Relaxed structures: Cmc21 Bi2GeO5(100) on P-3m1 CaI2(0001)

3 cells of Bi2GeO5(100) on 5 of CaI2(0001), with [01-1] along [1-100]; the film is strained by +1.4% and −3.1% in the plane and +1.1% along its normal. The learned potential PET-MAD placed the film on the substrate, for up to three pairs of terminations. DFT then relaxed up to 6 Å on each side of the interface, with the rest of the substrate held and the rest of the film rigid, and the same atoms of each slab alone.

The interface (36 Bi, 15 Ca, 18 Ge, 30 I and 90 O atoms), relaxed in r2SCAN+rVV10:
189
Lattice="0 7.7468 0 -11.1816 -3.8734 0 0 0 57.6" pbc="T T F"
I -8.947 -2.585 7.241
I -6.711 1.289 7.241
I -2.238 1.289 7.241
I -4.475 5.162 7.241
I -0.002 5.162 7.241
Ca -8.949 -0.005 9.007
Ca -4.476 -0.005 9.007
Ca -6.713 3.868 9.007
Ca -2.24 3.868 9.007
Ca -0.004 7.742 9.007
I -6.71 -1.291 10.784
I -8.946 2.583 10.784
I -4.473 2.583 10.784
I -0.001 2.583 10.784
I -2.237 6.456 10.784
I -8.945 -2.582 14.249
I -6.709 1.291 14.249
I -2.236 1.291 14.249
I -4.473 5.165 14.249
I 0 5.165 14.249
Ca -8.945 0 16.028
Ca -4.473 0 16.028
Ca 0 0 16.028
Ca -6.709 3.873 16.028
Ca -2.236 3.873 16.028
I -6.709 -1.291 17.807
I -8.945 2.582 17.807
I -4.473 2.582 17.807
I 0 2.582 17.807
I -2.236 6.456 17.807
I -6.679 1.232 21.125
I -9.043 -2.617 21.17
I -4.376 5.13 21.218
I -2.222 1.306 21.315
I -0.081 5.18 21.291
Ca -6.711 3.848 22.823
Ca -8.943 -0.017 22.895
Ca -4.495 -0.042 22.979
Ca -0.01 0 23.099
Ca -2.244 3.852 23.148
I -6.763 -1.376 24.613
I -8.848 2.557 24.64
I -11.101 -1.258 24.834
I -4.582 2.52 24.752
I -2.283 6.462 24.868
O -1.915 1.08 27.549
O -10.311 3.875 27.51
O -2.764 3.965 27.534
O -5.575 5.008 27.522
O -6.515 0.144 27.634
O -9.404 0.991 27.604
Bi -4.934 -0.993 28.408
Bi -8.278 -0.564 28.429
Bi -8.739 2.788 28.366
Bi -1.218 2.837 28.376
Bi -4.556 3.376 28.351
Bi -0.9 7.205 28.393
O -6.509 -1.485 29.925
O -0.375 1.051 29.901
O -10.279 2.396 29.911
O -2.807 2.4 29.9
O -4.086 4.951 29.895
O -7.867 1.04 29.956
O -8.726 -3.004 30.648
O -10.084 -0.547 30.682
O -2.622 -0.526 30.707
O -5.004 0.868 30.659
O -6.349 3.333 30.669
O -1.273 4.739 30.679
Ge -10.323 -2.315 30.998
Ge -10.701 1.105 30.988
Ge -3.255 1.128 30.986
Ge -6.597 1.571 31.003
Ge -6.977 4.977 30.99
Ge -2.862 5.449 31.007
O -10.728 -2.575 32.666
O -6.986 1.321 32.678
O -10.432 1.528 32.653
O -2.993 1.551 32.652
O -3.282 5.182 32.67
O -6.72 5.395 32.658
Bi -4.894 -0.868 33.631
Bi -8.621 3.006 33.631
Bi -1.166 3.006 33.631
Bi -8.453 -0.672 33.656
Bi -4.726 3.202 33.656
Bi -0.999 7.075 33.656
O -6.706 -0.636 34.93
O -8.647 1.219 34.891
O -1.192 1.219 34.891
O -10.433 3.237 34.93
O -2.979 3.237 34.93
O -4.919 5.092 34.891
O -8.571 -2.572 34.963
O -10.511 -0.718 35.002
O -3.057 -0.718 35.002
O -4.844 1.302 34.963
O -6.784 3.156 35.002
O -1.116 5.175 34.963
Bi -10.323 -2.608 36.233
Bi -6.596 1.265 36.233
Bi -2.868 5.139 36.233
Bi -10.487 1.067 36.262
Bi -3.033 1.067 36.262
Bi -6.76 4.941 36.262
O -9.149 -0.728 37.374
O -4.823 -0.139 37.377
O -5.422 3.146 37.374
O -8.55 3.735 37.377
O -1.095 3.735 37.377
O -1.695 7.019 37.374
O -6.881 -1.282 38.911
Ge -5.133 -0.893 38.906
Ge -8.425 -0.384 38.909
O -8.042 1.381 38.911
O -0.588 1.381 38.911
O -10.608 2.592 38.911
O -3.153 2.592 38.911
Ge -8.86 2.98 38.906
Ge -1.405 2.981 38.906
Ge -4.698 3.489 38.909
O -4.315 5.255 38.911
Ge -0.971 7.362 38.909
O -9.151 -0.728 40.443
O -4.82 -0.132 40.432
O -5.424 3.145 40.443
O -8.547 3.742 40.432
O -1.093 3.742 40.432
O -1.697 7.019 40.443
Bi -10.317 -2.609 41.578
Bi -10.484 1.069 41.553
Bi -3.03 1.069 41.553
Bi -6.59 1.265 41.578
Bi -6.757 4.942 41.553
Bi -2.863 5.138 41.578
O -10.51 -0.718 42.813
O -3.056 -0.718 42.813
O -6.783 3.156 42.813
O -8.569 -2.573 42.852
O -6.707 -0.635 42.885
O -8.648 1.219 42.924
O -1.194 1.219 42.924
O -4.842 1.301 42.852
O -10.434 3.238 42.885
O -2.98 3.238 42.885
O -4.921 5.092 42.924
O -1.115 5.174 42.852
Bi -4.896 -0.869 44.184
Bi -8.459 -0.671 44.156
Bi -8.623 3.004 44.184
Bi -1.169 3.004 44.184
Bi -4.732 3.202 44.156
Bi -1.005 7.076 44.156
O -10.771 -2.547 45.175
O -6.714 -2.292 45.184
O -7.043 1.326 45.175
O -10.441 1.581 45.184
O -2.987 1.581 45.184
O -3.316 5.2 45.175
Ge -10.316 -2.279 46.83
Ge -10.712 1.123 46.841
Ge -3.257 1.123 46.841
Ge -6.589 1.595 46.83
Ge -6.984 4.996 46.841
Ge -2.861 5.468 46.83
O -8.733 -3.021 47.133
O -10.041 -0.514 47.12
O -2.587 -0.514 47.12
O -5.006 0.853 47.133
O -6.314 3.36 47.12
O -1.279 4.726 47.133
O -6.539 -1.505 47.958
O -7.788 1.083 47.963
O -0.334 1.083 47.963
O -10.266 2.368 47.958
O -2.812 2.368 47.958
O -4.061 4.957 47.963
Bi -8.295 -0.519 49.449
Bi -4.568 3.354 49.449
Bi -0.84 7.228 49.449
Bi -4.968 -1.038 49.465
Bi -8.695 2.835 49.465
Bi -1.241 2.835 49.465
O -6.529 0.029 50.338
O -9.307 1.074 50.334
O -1.853 1.074 50.334
O -10.257 3.902 50.338
O -2.802 3.902 50.338
O -5.58 4.947 50.334

The strained slab of Cmc21 Bi2GeO5(100) alone (36 Bi, 18 Ge and 90 O atoms), relaxed in r2SCAN+rVV10:
144
Lattice="0 7.7468 0 -11.1816 -3.8734 0 0 0 36" pbc="T T F"
O -6.531 0.032 6.606
O -9.333 1.05 6.607
O -1.88 1.051 6.607
O -10.258 3.905 6.607
O -2.803 3.905 6.606
O -5.606 4.924 6.607
Bi -4.964 -1.06 7.443
Bi -8.691 2.813 7.443
Bi -1.236 2.813 7.443
Bi -8.299 -0.551 7.459
Bi -4.572 3.323 7.459
Bi -0.845 7.196 7.459
O -6.529 -1.513 8.977
O -7.814 1.041 8.977
O -0.36 1.042 8.977
O -10.256 2.361 8.976
O -2.801 2.36 8.976
O -4.088 4.915 8.978
O -10.068 -0.551 9.786
O -2.614 -0.552 9.786
O -5 0.845 9.761
O -6.34 3.322 9.786
O -8.728 4.718 9.761
O -1.274 4.719 9.761
Ge -10.321 -2.319 10.086
Ge -10.705 1.098 10.072
Ge -3.25 1.097 10.072
Ge -6.594 1.554 10.086
Ge -6.977 4.971 10.073
Ge -2.867 5.427 10.086
O -7.016 1.288 11.75
O -10.441 1.534 11.736
O -2.986 1.534 11.736
O -6.713 5.408 11.736
O -10.743 -2.585 11.75
O -3.289 5.162 11.75
Bi -4.894 -0.889 12.723
Bi -8.454 -0.694 12.748
Bi -8.621 2.984 12.723
Bi -1.167 2.984 12.723
Bi -4.726 3.18 12.748
Bi -0.999 7.053 12.748
O -6.706 -0.658 14.022
O -8.647 1.197 13.983
O -1.192 1.197 13.983
O -10.433 3.216 14.022
O -2.979 3.216 14.022
O -4.92 5.071 13.983
O -8.571 -2.594 14.055
O -10.512 -0.739 14.094
O -3.057 -0.739 14.094
O -4.844 1.28 14.055
O -6.785 3.134 14.094
O -1.117 5.153 14.055
Bi -10.323 -2.63 15.325
Bi -6.596 1.244 15.325
Bi -2.869 5.117 15.325
Bi -10.487 1.046 15.354
Bi -3.033 1.046 15.354
Bi -6.76 4.919 15.354
O -9.15 -0.75 16.466
O -4.823 -0.16 16.469
O -5.423 3.124 16.466
O -8.55 3.713 16.469
O -1.096 3.713 16.469
O -1.695 6.997 16.466
O -6.881 -1.303 18.003
Ge -5.133 -0.915 17.998
Ge -8.425 -0.406 18.001
O -8.042 1.36 18.003
O -0.588 1.36 18.003
O -10.608 2.57 18.003
O -3.154 2.57 18.003
Ge -8.86 2.959 17.998
Ge -1.406 2.959 17.998
Ge -4.698 3.467 18.001
O -4.315 5.233 18.003
Ge -0.971 7.341 18.001
O -9.151 -0.75 19.535
O -4.82 -0.153 19.524
O -5.424 3.124 19.535
O -8.547 3.72 19.524
O -1.093 3.72 19.524
O -1.697 6.997 19.535
Bi -10.485 1.047 20.645
Bi -3.03 1.047 20.645
Bi -6.757 4.921 20.645
Bi -10.317 -2.63 20.671
Bi -6.59 1.243 20.671
Bi -2.863 5.117 20.671
O -8.57 -2.595 21.944
O -10.51 -0.74 21.905
O -3.056 -0.74 21.905
O -4.842 1.279 21.944
O -6.783 3.134 21.905
O -1.115 5.152 21.944
O -6.707 -0.657 21.977
O -8.648 1.197 22.016
O -1.194 1.197 22.016
O -10.435 3.216 21.977
O -2.98 3.216 21.977
O -4.921 5.071 22.016
Bi -8.459 -0.693 23.248
Bi -4.732 3.18 23.248
Bi -1.005 7.054 23.248
Bi -4.896 -0.891 23.276
Bi -8.624 2.982 23.276
Bi -1.169 2.982 23.276
O -10.771 -2.569 24.267
O -6.715 -2.314 24.276
O -7.044 1.304 24.267
O -10.442 1.559 24.276
O -2.987 1.559 24.276
O -3.317 5.178 24.267
Ge -10.316 -2.3 25.922
Ge -10.712 1.101 25.933
Ge -3.257 1.101 25.933
Ge -6.589 1.573 25.922
Ge -6.985 4.975 25.933
Ge -2.862 5.447 25.922
O -10.042 -0.535 26.212
O -2.587 -0.535 26.212
O -5.006 0.831 26.225
O -6.314 3.338 26.212
O -8.734 4.705 26.225
O -1.279 4.705 26.225
O -6.539 -1.527 27.05
O -10.266 2.346 27.05
O -2.812 2.346 27.05
O -7.789 1.062 27.055
O -0.334 1.062 27.055
O -4.061 4.935 27.055
Bi -8.295 -0.541 28.541
Bi -4.568 3.333 28.541
Bi -0.841 7.206 28.541
Bi -4.968 -1.06 28.557
Bi -8.695 2.813 28.557
Bi -1.241 2.813 28.557
O -6.53 0.007 29.43
O -9.307 1.052 29.426
O -1.853 1.052 29.426
O -10.257 3.881 29.43
O -2.802 3.881 29.43
O -5.58 4.926 29.426
